Relaxed structures: Pm-3m ScAl3(111) on Pna21 MgGeN2(010)

2 cells of ScAl3(111) on 2 of MgGeN2(010), with [10-1] along [100]; the film is strained by +3.3% and −4.8% in the plane and +0.4% along its normal. The learned potential PET-MAD placed the film on the substrate, for up to three pairs of terminations. DFT then relaxed up to 6 Å on each side of the interface, with the rest of the substrate held and the rest of the film rigid, and the same atoms of each slab alone.

The interface (30 Al, 24 Ge, 24 Mg, 48 N and 10 Sc atoms), relaxed in r2SCAN+rVV10:
136
Lattice="0 5.4905 0 -10.3235 0 0 0 0 43.2" pbc="T T F"
N -9.661 3.072 6.643
N -4.499 3.072 6.643
Mg -5.223 4.936 6.793
Mg -0.061 4.936 6.793
N -7.23 4.948 6.928
N -2.068 4.948 6.928
Ge -7.996 3.316 7.061
Ge -2.834 3.316 7.061
N -7.238 2.194 8.298
N -2.076 2.194 8.298
Ge -7.791 0.418 8.412
Ge -2.629 0.418 8.412
Mg -5.177 2.266 8.392
Mg -0.015 2.266 8.392
N -9.643 0.328 8.531
N -4.481 0.328 8.531
N -7.062 5.176 9.952
N -1.9 5.176 9.952
Mg -7.742 3.223 10.093
Mg -2.58 3.223 10.093
Ge -5.204 5.089 10.077
Ge -0.043 5.089 10.077
N -9.845 3.295 10.188
N -4.683 3.295 10.188
N -9.835 0.55 11.597
N -4.673 0.55 11.597
Mg -7.743 0.467 11.73
Mg -2.581 0.467 11.73
Ge -5.202 2.34 11.712
Ge -0.04 2.34 11.712
N -7.061 2.415 11.835
N -1.9 2.415 11.835
N -9.642 3.075 13.249
N -4.48 3.075 13.249
Ge -7.783 3.15 13.372
Ge -2.621 3.15 13.372
Mg -5.162 5.024 13.354
Mg 0 5.024 13.354
N -7.254 4.941 13.488
N -2.093 4.941 13.488
N -7.254 2.195 14.893
N -2.093 2.195 14.893
Ge -7.783 0.405 15.009
Ge -2.621 0.405 15.009
Mg -5.162 2.278 15.026
Mg 0 2.278 15.026
N -9.642 0.33 15.132
N -4.48 0.33 15.132
N -7.061 5.161 16.546
N -1.9 5.161 16.546
Mg -7.743 3.212 16.651
Mg -2.581 3.212 16.651
Ge -5.202 5.086 16.669
Ge -0.04 5.086 16.669
N -9.835 3.295 16.784
N -4.673 3.295 16.784
N -9.835 0.55 18.19
N -4.673 0.55 18.19
Mg -7.743 0.467 18.323
Mg -2.581 0.467 18.323
Ge -5.202 2.34 18.305
Ge -0.04 2.34 18.305
N -7.061 2.415 18.428
N -1.9 2.415 18.428
N -9.642 3.075 19.842
N -4.48 3.075 19.842
Mg -5.162 5.024 19.948
Mg 0 5.024 19.948
Ge -7.783 3.15 19.965
Ge -2.621 3.15 19.965
N -7.257 4.933 20.057
N -2.089 4.944 20.07
N -7.244 2.177 21.472
N -2.107 2.218 21.515
Ge -7.771 0.392 21.569
Ge -2.621 0.42 21.57
Mg -5.148 2.271 21.627
Mg -0.011 2.293 21.623
N -4.471 0.319 21.725
N -9.628 0.353 21.73
N -7.034 5.06 23.054
N -1.877 5.196 23.102
Ge -5.186 5.037 23.245
Mg -7.754 3.138 23.258
Ge -0.033 5.119 23.263
N -9.858 3.336 23.362
N -4.635 3.272 23.383
Mg -2.539 3.27 23.366
Mg -7.78 0.383 24.719
N -4.636 0.529 24.738
Mg -2.575 0.677 24.699
N -9.846 0.615 24.782
Ge -5.251 2.35 24.904
N -7.093 2.255 24.969
Ge -10.288 2.506 24.992
N -1.856 2.559 25.299
Al -4.524 0.088 26.654
Al -9.813 0.294 26.737
Sc -7.076 1.888 27.031
Sc -1.919 4.168 26.999
Al -2.055 1.496 27.108
Al -4.444 2.94 27.212
Al -9.562 3.192 27.252
Al -7.265 4.644 27.258
Sc -0.241 1.64 29.405
Sc -5.392 4.435 29.412
Al -2.786 0.21 29.469
Al -7.96 0.362 29.494
Al -5.404 1.686 29.451
Al -2.799 2.972 29.457
Al -7.975 3.093 29.503
Al -0.278 4.388 29.478
Al -6.286 0.293 31.82
Al -1.123 0.294 31.824
Al -8.864 1.662 31.817
Sc -3.706 1.664 31.821
Al -6.285 3.039 31.824
Al -1.125 3.039 31.82
Sc -8.867 4.41 31.821
Al -3.703 4.408 31.817
Sc -7.158 1.665 34.136
Sc -1.996 4.41 34.136
Al -9.737 0.292 34.204
Al -4.577 0.293 34.203
Al -2.028 1.663 34.204
Al -9.739 3.039 34.203
Al -4.575 3.038 34.204
Al -7.189 4.408 34.204
Sc -0.336 1.667 36.523
Sc -5.498 4.413 36.523
Al -8.084 0.287 36.615
Al -2.918 0.298 36.613
Al -5.423 1.667 36.57
Al -8.08 3.044 36.613
Al -2.922 3.033 36.615
Al -0.262 4.413 36.57

The strained slab of Pm-3m ScAl3(111) alone (30 Al and 10 Sc atoms), relaxed in r2SCAN+rVV10:
40
Lattice="0 5.4905 0 -10.3235 0 0 0 0 23.04" pbc="T T F"
Al -9.671 0.266 6.643
Al -4.509 0.28 6.643
Al -9.671 3.025 6.643
Al -4.509 3.011 6.643
Al -1.998 1.645 6.723
Al -7.159 4.391 6.723
Sc -7.101 1.645 6.829
Sc -1.939 4.391 6.829
Al -7.995 0.26 9.127
Al -2.833 0.284 9.128
Al -5.382 1.645 9.134
Al -7.995 3.03 9.128
Al -2.833 3.005 9.127
Al -0.22 4.391 9.134
Sc -0.24 1.645 9.183
Sc -5.402 4.391 9.183
Al -6.274 0.274 11.519
Al -1.111 0.275 11.523
Al -8.852 1.643 11.516
Sc -3.693 1.645 11.52
Al -6.272 3.02 11.523
Al -1.112 3.02 11.519
Sc -8.855 4.39 11.52
Al -3.69 4.389 11.516
Sc -7.146 1.645 13.835
Sc -1.984 4.391 13.835
Al -9.725 0.273 13.903
Al -4.565 0.274 13.901
Al -2.015 1.644 13.903
Al -9.727 3.019 13.901
Al -4.563 3.019 13.903
Al -7.177 4.389 13.903
Sc -0.324 1.648 16.221
Sc -5.486 4.394 16.221
Al -8.072 0.268 16.314
Al -2.906 0.279 16.311
Al -5.411 1.648 16.268
Al -8.068 3.025 16.311
Al -2.91 3.014 16.314
Al -0.249 4.394 16.268

The interface (30 Al, 24 Ge, 24 Mg, 48 N and 10 Sc atoms), relaxed in r2SCAN+rVV10:
136
Lattice="0 5.4905 0 -10.3235 0 0 0 0 43.2" pbc="T T F"
N -7.242 2.248 6.594
N -2.08 2.248 6.594
Mg -5.24 2.253 6.754
Mg -0.079 2.253 6.754
N -9.616 0.36 6.87
N -4.454 0.36 6.87
Ge -7.863 0.684 7.031
Ge -2.702 0.684 7.031
Mg -7.753 3.246 8.323
Mg -2.591 3.246 8.323
N -7.038 5.142 8.274
N -1.877 5.142 8.274
Ge -5.182 5.087 8.38
Ge -0.021 5.087 8.38
N -9.848 3.3 8.489
N -4.686 3.3 8.489
N -9.836 0.559 9.906
N -4.675 0.559 9.906
Ge -5.209 2.349 10.018
Ge -0.047 2.349 10.018
Mg -7.737 0.473 10.076
Mg -2.575 0.473 10.076
N -7.064 2.425 10.137
N -1.902 2.425 10.137
N -9.642 3.075 11.555
N -4.48 3.075 11.555
Ge -7.783 3.15 11.677
Ge -2.621 3.15 11.677
Mg -5.162 5.024 11.66
Mg 0 5.024 11.66
N -7.254 4.941 11.793
N -2.093 4.941 11.793
N -7.254 2.195 13.199
N -2.093 2.195 13.199
Ge -7.783 0.405 13.314
Ge -2.621 0.405 13.314
Mg -5.162 2.278 13.332
Mg 0 2.278 13.332
N -9.642 0.33 13.437
N -4.48 0.33 13.437
N -7.061 5.161 14.851
N -1.9 5.161 14.851
Mg -7.743 3.212 14.956
Mg -2.581 3.212 14.956
Ge -5.202 5.086 14.974
Ge -0.04 5.086 14.974
N -9.835 3.295 15.089
N -4.673 3.295 15.089
N -9.835 0.55 16.495
N -4.673 0.55 16.495
Mg -7.743 0.467 16.628
Mg -2.581 0.467 16.628
Ge -5.202 2.34 16.611
Ge -0.04 2.34 16.611
N -7.061 2.415 16.734
N -1.9 2.415 16.734
N -9.642 3.075 18.148
N -4.48 3.075 18.148
Ge -7.783 3.15 18.27
Ge -2.621 3.15 18.27
Mg -5.162 5.024 18.253
Mg 0 5.024 18.253
N -7.254 4.941 18.386
N -2.093 4.941 18.386
N -7.254 2.195 19.792
N -2.093 2.195 19.792
Ge -7.783 0.405 19.907
Ge -2.621 0.405 19.907
Mg -5.162 2.278 19.925
Mg 0 2.278 19.925
N -9.639 0.335 20.022
N -4.479 0.327 20.032
N -1.892 5.152 21.437
Mg -7.756 3.22 21.535
Mg -2.573 3.201 21.544
N -7.067 5.169 21.458
Ge -5.213 5.077 21.555
Ge -0.035 5.102 21.556
N -9.838 3.314 21.679
N -4.66 3.296 21.694
N -4.682 0.546 23.069
N -9.788 0.588 23.053
Mg -2.602 0.406 23.238
Ge -5.21 2.326 23.192
Ge -0.033 2.353 23.187
Mg -7.714 0.457 23.319
N -1.884 2.326 23.282
N -7.054 2.43 23.285
N -4.453 3.053 24.727
N -9.64 3.179 24.691
Mg -0.057 5.108 24.735
Ge -2.557 3.076 24.821
Mg -5.15 5.045 24.795
Ge -7.727 3.143 24.863
N -2.101 4.869 24.943
N -7.23 4.996 25.142
Al -9.822 2.949 26.634
Al -4.724 2.845 26.659
Al -7.074 4.293 26.994
Sc -2.071 4.557 27.017
Sc -7.25 1.495 27.068
Al -2.017 1.82 27.134
Al -9.89 0.381 27.341
Al -4.672 0.196 27.382
Al -6.335 2.996 29.415
Al -1.173 3.04 29.426
Sc -8.893 4.354 29.423
Al -6.348 0.268 29.483
Al -1.167 0.284 29.523
Al -8.872 1.621 29.518
Sc -3.736 1.692 29.491
Al -3.695 4.429 29.537
Al -8.052 0.282 31.839
Al -2.892 0.283 31.843
Al -5.474 1.651 31.836
Sc -0.309 1.653 31.839
Al -8.053 3.028 31.843
Al -2.89 3.027 31.839
Sc -5.471 4.398 31.839
Al -0.312 4.396 31.836
Al -9.761 0.282 34.221
Al -4.601 0.281 34.222
Sc -7.18 1.653 34.155
Al -1.987 1.652 34.223
Al -9.763 3.027 34.222
Al -4.599 3.027 34.221
Al -7.149 4.397 34.223
Sc -2.018 4.399 34.155
Sc -3.678 1.656 36.541
Sc -8.84 4.401 36.541
Al -6.254 0.276 36.633
Al -1.096 0.287 36.631
Al -8.915 1.656 36.588
Al -6.258 3.033 36.631
Al -1.092 3.022 36.633
Al -3.753 4.402 36.588
